Relaxed surfaces of Ca3Sc2O6 (R-3c)

Miller indices refer to the conventional cell with roughly a = 9.3 Å, c = 11.2 Å. A slab's termination, or an adsorbate's site, needn't be the most stable one. Unless it was free, the lattice is the bulk crystal's, which may come from another functional.

A (11-20) slab (18 Ca, 36 O and 12 Sc atoms), relaxed in r2SCAN:
66
Lattice="6.547 0 0 -0.3597 9.1237 0 0 0 27.7728" pbc="T T F"
O 0.259 5.934 7.687
O 2.475 7.751 7.687
Ca 0.813 0.633 7.784
Ca 2.281 3.929 7.784
Ca 4.64 6.843 8.147
O 2.912 1.863 8.317
O 0.182 2.699 8.317
O 5.348 0.139 8.562
O 4.293 4.423 8.562
Sc 6.272 4.596 9.089
Sc 3.009 9.09 9.089
Sc 4.82 2.281 9.175
Sc 1.367 6.843 9.16
O 1.709 4.81 9.819
O 1.025 8.875 9.819
O 5.989 6.358 10.198
O 3.292 7.328 10.198
Ca 1.547 2.281 10.546
O 3.961 1.15 10.737
O 5.68 3.412 10.737
Ca 3.772 5.197 10.922
Ca 5.509 8.489 10.922
Ca 0.473 5.224 12.154
Ca 2.261 8.461 12.154
O 0.6 1.182 12.288
O 2.494 3.38 12.288
Ca 4.82 2.281 12.55
O 2.75 6.375 12.964
O -0.016 7.31 12.964
O 5.031 4.842 13.217
O 4.25 8.844 13.217
Sc 0 0 13.886
Sc 1.547 2.281 13.894
Sc 3.094 4.562 13.886
Sc 4.64 6.843 13.879
O 1.937 0.28 14.556
O 1.156 4.282 14.556
O 6.203 1.814 14.809
O 3.438 2.748 14.809
Ca 1.367 6.843 15.223
O 3.693 5.744 15.485
O 5.588 7.942 15.485
Ca 3.926 0.662 15.619
Ca 5.714 3.9 15.619
Ca 0.678 0.635 16.85
Ca 2.415 3.927 16.85
O 0.508 5.711 17.036
O 2.226 7.974 17.036
Ca 4.64 6.843 17.226
O 2.895 1.796 17.575
O 0.199 2.766 17.575
O 5.162 0.249 17.954
O 4.479 4.313 17.954
Sc 4.82 2.281 18.613
Sc 1.367 6.843 18.598
Sc 3.179 0.034 18.683
Sc -0.085 4.528 18.683
O 1.895 4.701 19.211
O 0.839 8.985 19.211
O 6.005 6.425 19.456
O 3.276 7.261 19.456
Ca 1.547 2.281 19.626
Ca 3.906 5.194 19.988
Ca 5.375 8.491 19.988
O 3.712 1.372 20.086
O 5.928 3.19 20.086

A (10-10) slab (24 Ca, 48 O and 16 Sc atoms), relaxed in r2SCAN:
88
Lattice="9.3851 0 0 0 11.0238 0 0 0 26.064" pbc="T T F"
O 3.915 1.24 7.759
O 5.47 6.751 7.759
O 3.387 3.927 8.061
O 5.998 9.439 8.061
Sc 4.531 5.381 8.761
Sc 4.854 10.893 8.761
Ca 2.042 0.831 8.888
Ca 7.343 6.342 8.888
Sc 4.598 2.638 9.009
O 6.195 4.128 9.021
Sc 4.787 8.15 9.009
O 3.19 9.64 9.021
Ca 7.882 2.785 9.179
Ca 1.503 8.297 9.179
O 6.408 1.158 9.28
O 2.977 6.67 9.28
Ca 1.842 4.557 9.449
Ca 7.543 10.069 9.449
O 8.927 5.046 9.945
O 0.458 10.558 9.945
O 0.801 2.421 10.086
O 8.584 7.933 10.086
O 3.779 1.248 10.45
O 5.606 6.76 10.45
O 4.001 4.232 10.657
O 5.385 9.744 10.657
Sc 9.378 0.964 11.524
O 7.768 2.433 11.499
Ca 6.173 4.595 11.517
Sc 0.007 6.476 11.524
O 1.617 7.945 11.499
Ca 3.212 10.107 11.517
Sc 9.369 3.739 11.59
Sc 0.016 9.251 11.59
Ca 5.979 0.873 11.652
Ca 3.406 6.385 11.652
O 1.543 5.054 11.827
O 7.842 10.565 11.827
Ca 3.051 2.745 12.035
Ca 6.334 8.256 12.035
O 8.38 5.073 12.722
O 1.005 10.585 12.722
O 0.715 2.405 12.935
O 8.671 7.917 12.935
O 5.407 3.107 13.129
O 3.978 8.619 13.129
O 3.687 0.439 13.342
O 5.698 5.95 13.342
Ca 7.744 2.767 14.029
Ca 1.641 8.279 14.029
O 6.236 0.458 14.237
O 3.149 5.97 14.237
Ca 1.287 4.639 14.412
Ca 8.098 10.15 14.412
Ca 1.481 0.917 14.547
Sc 4.676 1.773 14.474
Sc 4.686 4.548 14.54
Ca 7.904 6.429 14.547
Sc 4.709 7.285 14.474
Sc 4.699 10.06 14.54
O 3.075 3.079 14.565
O 6.31 8.591 14.565
O 8.693 1.28 15.407
O 0.692 6.792 15.407
O 8.471 4.263 15.614
O 0.914 9.775 15.614
O 5.494 3.091 15.978
O 3.892 8.603 15.978
O 4.234 0.466 16.119
O 5.151 5.978 16.119
Ca 6.534 0.955 16.615
Ca 2.851 6.467 16.615
O 1.715 4.353 16.784
O 7.67 9.865 16.784
Ca 3.19 2.727 16.885
Ca 6.195 8.239 16.885
O 1.503 1.384 17.043
O 7.882 6.896 17.043
Sc 9.291 2.874 17.055
Sc 0.095 8.385 17.055
Ca 6.735 4.681 17.176
Ca 2.65 10.193 17.176
Sc 9.223 0.131 17.303
Sc 0.162 5.643 17.303
O 8.08 1.585 18.003
O 1.305 7.097 18.003
O 8.608 4.272 18.305
O 0.777 9.784 18.305

A (21-31) slab (24 Ca, 48 O and 16 Sc atoms), relaxed in r2SCAN with the first 37 atoms held:
88
Lattice="6.547 0 0 -0.5395 14.4677 0 0 0 28.3874" pbc="T T F"
O 4.678 10.369 11.823
O 5.582 3.956 12
Ca 1.867 14.154 12.034
O 2.398 11.923 12.061
O 5.851 7.001 12.35
Sc 2.734 9.902 12.356
O -0.383 12.802 12.363
O 0.425 1.379 12.713
Ca 3.601 5.649 12.678
O 3.07 7.881 12.651
O 0.789 9.434 12.89
Sc 4.281 12.059 13.096
O 3.883 14.175 13.127
Ca 4.64 2.336 13.323
O 2.309 3.466 13.428
Ca 5.32 8.746 13.74
Sc 5.828 14.217 13.836
Ca 0.327 5.22 13.932
O 3.339 10.5 14.243
Ca 1.007 11.629 14.349
O 1.225 14.259 14.544
Sc 1.367 1.907 14.576
O 4.858 4.532 14.782
O 2.578 6.085 15.021
Ca 2.047 8.317 14.994
O 5.223 12.587 14.959
O 6.031 1.164 15.309
Sc 2.914 4.064 15.316
O -0.203 6.965 15.322
O 3.25 2.043 15.61
Ca 3.241 14.28 15.638
O 0.065 10.01 15.672
O 0.969 3.597 15.849
Sc 4.461 6.222 16.055
O 4.063 8.338 16.087
Ca 4.281 10.967 16.282
O 1.949 12.097 16.388
O 1.891 0.603 7.569
Ca 0.55 2.291 8.248
Sc 0.729 13.672 8.825
O 5.109 1.654 8.955
Sc 3.185 1.14 9.098
O 2.728 3.211 9.173
Ca 2.109 5.354 9.317
O -0.006 4.111 9.435
O 5.789 12.468 9.487
O 2.575 13.493 9.602
O 0.104 7.396 9.88
Ca 3.625 11.553 9.93
O 1.127 0.788 10.063
Sc 4.615 3.328 10.132
O 4.109 5.659 10.246
O 2.426 9.437 10.38
Ca 4.439 8.051 10.632
Sc 6.097 5.602 10.769
Ca 5.651 0.181 10.907
Ca 0.223 11.099 11.103
O 3.741 1.722 11.192
Ca 1.379 2.934 11.415
O 1.535 5.648 11.507
Sc 1.131 7.75 11.566
Ca 5.606 2.773 16.803
Sc 6.093 8.357 16.913
Ca 0.055 13.875 16.919
O 3.36 4.73 17.247
Ca 1.103 5.667 17.254
O 1.472 8.186 17.45
Sc 1.011 10.631 17.579
O 4.571 13.102 17.709
O 2.846 0.195 17.875
O 5.19 6.744 17.939
Ca 2.401 2.4 17.996
O 0.157 1.241 18.114
O 5.648 9.886 18.216
Ca 3.504 8.527 18.299
Sc 2.597 12.727 18.348
O 2.909 10.624 18.41
O 0.175 4.212 18.669
O 0.599 12.311 18.798
O 4.532 2.504 18.948
Ca 4.649 4.8 19.042
Sc 4.824 0.421 19.114
Ca 5.088 11.74 19.449
Sc 0.058 2.44 19.808
O 3.274 13.327 20.113
O 1.9 2.156 20.195
Ca 1.143 14.464 20.272
O 6.08 0.623 20.613

A (10-11) slab (12 Ca, 24 O and 8 Sc atoms), relaxed in r2SCAN with the first 16 atoms held:
44
Lattice="6.547 0 0 -0.1798 6.5445 0 0 0 27.4984" pbc="T T F"
O 3.519 2.675 11.417
Ca 1.187 3.635 12.023
O 4.063 6.458 12.084
O 0.245 1.592 12.47
Sc 6.007 6.175 12.735
O 5.403 4.213 12.999
Ca 4.461 2.17 13.447
O 1.405 5.892 13.385
O 2.129 3.13 14.052
Sc 1.187 1.22 14.37
Ca 3.421 5.416 14.37
O 5.851 0.226 14.688
Ca 0.148 4.466 15.294
O 3.07 0.874 15.355
O 4.678 3.469 15.741
Sc 2.734 2.81 16.006
O 1.855 3.497 7.613
Sc 1.015 1.673 8.046
O 6.072 0.32 8.143
Ca 3.834 5.782 8.147
O 2.793 0.999 8.683
Ca 0.381 4.79 8.879
O 4.808 3.853 9.112
Sc 2.961 3.05 9.324
O 0.867 2.471 9.857
O 2.577 4.953 10.109
Ca 5.528 1.367 10.416
O 6.297 5.663 10.781
Ca 2.195 0.418 11.223
Sc 4.433 4.592 11.176
O 0.755 2.153 16.167
O 2.357 4.789 16.455
Ca 5.347 1.061 16.738
O 6.107 5.423 17.261
Ca 2.032 0.15 17.713
Sc 4.188 4.547 17.684
O 3.082 2.571 18.009
Ca 0.858 3.356 18.458
O 3.978 6.423 18.482
O 6.482 1.32 18.981
Sc 6.042 5.871 19.306
O 5.185 3.97 19.353
O 1.293 5.292 19.459
Ca 4.41 1.944 19.63
